Relaxed point defects in Ta4W3 (I4/mmm)

Each is one defect in a periodic cell, named by the atoms that it adds and removes. Nearby atoms may have rearranged, and its site needn't be the most stable one. Unless it was free, the lattice is the bulk crystal's, which may come from another functional.

One Ta vacancy (Ta35W27), relaxed in r2SCAN:
62
Lattice="9.6705 0 0 -4.8352 -4.8352 11.4621 0 -19.341 22.9243" pbc="T T T"
W 9.664 -0.006 0.009
W 0.003 -3.226 6.505
W 3.216 -3.223 6.505
W 6.447 -3.223 6.509
Ta 1.61 -4.854 8.148
Ta -1.61 -4.847 8.138
Ta 4.832 -4.838 8.14
Ta 0.045 -6.49 9.921
Ta 3.197 -6.473 9.917
Ta 6.454 -6.446 9.867
W 8.084 -8.084 11.431
W 4.853 -8.057 11.467
W -1.599 -4.848 11.463
Ta 0.048 -9.622 13.002
Ta 3.195 -9.629 13.017
Ta 0.041 -6.475 13.017
Ta 3.191 -6.479 13.015
Ta 6.456 -9.676 13.057
Ta -3.219 -6.44 13.064
Ta 1.611 -11.263 14.778
Ta 4.834 -11.278 14.794
Ta 8.063 -11.277 14.788
Ta -1.592 -8.059 14.778
Ta 1.617 -8.053 14.837
Ta 4.827 -8.059 14.787
W 0.002 -12.891 16.428
W 3.217 -12.893 16.43
W 6.447 -12.894 16.432
W -3.221 -9.668 16.428
W -0.003 -9.673 16.432
W 3.227 -9.675 16.433
W 1.609 -14.502 17.968
W 4.829 -14.512 17.961
W 8.055 -14.509 17.968
W -1.612 -11.282 17.965
W 1.612 -11.289 17.967
W 4.832 -11.286 17.968
Ta -0.012 -16.115 19.6
Ta 3.228 -16.113 19.611
Ta 6.43 -16.096 19.619
Ta -3.245 -12.915 19.582
Ta -0.019 -12.895 19.61
Ta 3.245 -12.911 19.619
Ta 1.609 -17.732 21.339
Ta 4.825 -17.741 21.324
Ta 8.059 -17.722 21.329
Ta 1.599 -14.515 21.324
W 4.836 -14.504 21.327
Ta -1.656 -14.461 21.383
W 6.449 -19.322 22.929
W -0.014 -16.104 22.926
W 3.242 -16.098 22.901
W 6.421 -16.092 22.894
Ta -1.605 -17.724 24.526
Ta 1.61 -17.73 24.514
Ta 4.829 -17.72 24.519
Ta 6.446 -19.349 26.249
Ta -0.003 -19.344 26.255
Ta 3.227 -19.342 26.256
W -1.61 -20.95 27.896
W 1.613 -20.958 27.893
W 4.831 -20.949 27.895

One W vacancy (Ta36W26), relaxed in r2SCAN:
62
Lattice="9.6705 0 0 -4.8352 -4.8352 11.4621 0 -19.341 22.9243" pbc="T T T"
W 3.231 0 0
W 6.44 0 0
W 0 -3.228 6.5
W 3.22 -3.22 6.495
W 6.45 -3.22 6.495
Ta -1.626 -4.835 8.143
Ta 1.626 -4.835 8.143
Ta 4.835 -4.835 8.091
Ta 0 -6.453 9.864
Ta 3.258 -6.413 9.91
Ta 6.413 -6.413 9.91
W -1.62 -8.05 11.462
W 1.62 -8.05 11.462
W 4.835 -8.066 11.462
Ta 0 -9.67 13.049
Ta -3.258 -6.413 13.014
Ta 3.258 -6.413 13.014
Ta 3.218 -9.67 13.06
Ta 6.453 -9.67 13.06
Ta 0 -6.453 13.06
Ta 1.615 -11.285 14.787
Ta 4.835 -11.297 14.781
Ta 8.056 -11.285 14.787
Ta -1.615 -8.056 14.787
Ta 1.615 -8.056 14.787
Ta 4.835 -8.044 14.781
W 0 -12.898 16.425
W 3.22 -12.891 16.429
W 6.45 -12.891 16.429
W -3.228 -9.67 16.425
W 0 -9.67 16.422
W 3.228 -9.67 16.425
W 1.608 -14.506 17.962
W 4.835 -14.506 17.964
W 8.063 -14.506 17.962
W -1.615 -11.286 17.957
W 1.615 -11.286 17.957
W 4.835 -11.278 17.962
Ta 0 -16.132 19.605
Ta 3.22 -16.121 19.599
Ta 6.45 -16.121 19.599
Ta -3.22 -12.891 19.599
Ta 0 -12.88 19.605
Ta 3.22 -12.891 19.599
Ta 4.835 -17.724 21.326
Ta -1.617 -14.506 21.326
Ta 1.617 -14.506 21.326
Ta 4.835 -14.506 21.337
Ta 1.578 -17.763 21.372
Ta 8.093 -17.763 21.372
W -3.215 -16.126 22.924
W 0 -16.11 22.924
W 3.215 -16.126 22.924
Ta -1.578 -17.763 24.476
Ta 1.578 -17.763 24.476
Ta 4.835 -17.724 24.522
Ta 3.209 -19.341 26.243
Ta 6.461 -19.341 26.243
Ta 0 -19.341 26.296
W -1.615 -20.956 27.891
W 1.615 -20.956 27.891
W 4.835 -20.949 27.887

Cu in place of one Ta atom (CuTa35W27), relaxed in r2SCAN:
63
Lattice="9.6705 0 0 -4.8352 -4.8352 11.4621 0 -19.341 22.9243" pbc="T T T"
W 0 -3.22 6.49
W 3.223 -3.223 6.499
W 6.447 -3.223 6.499
Ta -1.612 -4.835 8.133
Ta 1.612 -4.835 8.133
Ta 4.835 -4.835 8.112
Ta 0 -6.446 9.864
Ta 3.221 -6.45 9.879
Ta 6.45 -6.45 9.879
W -1.612 -8.058 11.466
W 1.612 -8.058 11.466
W 4.835 -8.053 11.478
W 4.835 -4.835 11.456
Ta 0 -9.67 13.063
Ta 3.221 -9.67 13.063
Ta 6.45 -9.67 13.063
Ta -3.241 -6.429 13.064
Ta 0 -6.45 13.063
Ta 3.241 -6.429 13.064
Ta 1.625 -11.295 14.793
Ta 4.835 -11.29 14.801
Ta 8.046 -11.295 14.793
Ta 4.835 -8.051 14.801
Ta -1.625 -8.046 14.793
Ta 1.625 -8.046 14.793
W 0 -12.897 16.419
W 3.231 -12.902 16.418
W 6.439 -12.902 16.418
W -3.227 -9.67 16.419
W 0 -9.67 16.428
W 3.227 -9.67 16.419
W 4.835 -14.506 17.914
W 1.615 -14.506 17.952
W 8.055 -14.506 17.952
W -1.612 -11.282 17.962
W 1.612 -11.282 17.962
W 4.835 -11.286 17.952
Ta 0 -16.117 19.596
Ta 3.223 -16.118 19.578
Ta 6.447 -16.118 19.578
Ta -3.223 -12.893 19.578
Ta 0 -12.894 19.596
Ta 3.223 -12.893 19.578
Ta 1.615 -17.726 21.341
Ta 4.835 -17.731 21.326
Ta 8.056 -17.726 21.341
Ta -1.61 -14.506 21.326
Ta 1.61 -14.506 21.326
Ta 4.835 -14.506 21.337
W 3.218 -19.341 22.94
W 6.452 -19.341 22.94
W -3.223 -16.118 22.928
W 0 -16.123 22.94
W 3.223 -16.118 22.928
Ta -1.594 -17.747 24.527
Ta 1.594 -17.747 24.527
Ta 4.835 -17.726 24.525
Cu 0 -19.341 26.258
Ta 3.216 -19.341 26.264
Ta 6.455 -19.341 26.264
W -1.604 -20.945 27.88
W 1.604 -20.945 27.88
W 4.835 -20.95 27.881

Cu in place of one W atom (CuTa36W26), relaxed in r2SCAN:
63
Lattice="9.6705 0 0 -4.8352 -4.8352 11.4621 0 -19.341 22.9243" pbc="T T T"
Cu 0 0 0
W 3.191 0 0
W 6.48 0 0
W 0 -3.228 6.497
W 3.223 -3.223 6.507
W 6.447 -3.223 6.507
Ta -1.617 -4.835 8.133
Ta 1.617 -4.835 8.133
Ta 4.835 -4.835 8.145
Ta 3.212 -6.459 9.865
Ta 6.459 -6.459 9.865
Ta 0 -6.443 9.87
W -1.618 -8.053 11.462
W 1.618 -8.053 11.462
W 4.835 -8.026 11.462
Ta 0 -9.67 13.054
Ta 3.227 -9.67 13.055
Ta 6.443 -9.67 13.055
Ta -3.212 -6.459 13.06
Ta 3.212 -6.459 13.06
Ta 0 -6.443 13.055
Ta 1.606 -11.277 14.8
Ta 4.835 -11.287 14.791
Ta 8.064 -11.277 14.8
Ta -1.606 -8.064 14.8
Ta 1.606 -8.064 14.8
Ta 4.835 -8.054 14.791
W 0 -12.899 16.427
W 3.223 -12.894 16.417
W 6.447 -12.894 16.417
W -3.228 -9.67 16.427
W 0 -9.67 16.432
W 3.228 -9.67 16.427
W 1.607 -14.506 17.959
W 4.835 -14.506 17.955
W 8.064 -14.506 17.959
W -1.612 -11.283 17.969
W 1.612 -11.283 17.969
W 4.835 -11.277 17.959
Ta 0 -16.122 19.595
Ta 3.229 -16.112 19.587
Ta 6.442 -16.112 19.587
Ta -3.229 -12.899 19.587
Ta 0 -12.889 19.595
Ta 3.229 -12.899 19.587
Ta 1.624 -17.717 21.327
Ta 4.835 -17.733 21.332
Ta 8.047 -17.717 21.327
Ta -1.608 -14.506 21.332
Ta 1.608 -14.506 21.332
Ta 4.835 -14.506 21.332
W 0 -16.15 22.924
W -3.217 -16.124 22.924
W 3.217 -16.124 22.924
Ta -1.624 -17.717 24.522
Ta 1.624 -17.717 24.522
Ta 4.835 -17.733 24.517
Ta 0 -19.341 26.242
Ta 3.219 -19.341 26.253
Ta 6.452 -19.341 26.253
W -1.612 -20.953 27.879
W 1.612 -20.953 27.879
W 4.835 -20.948 27.889
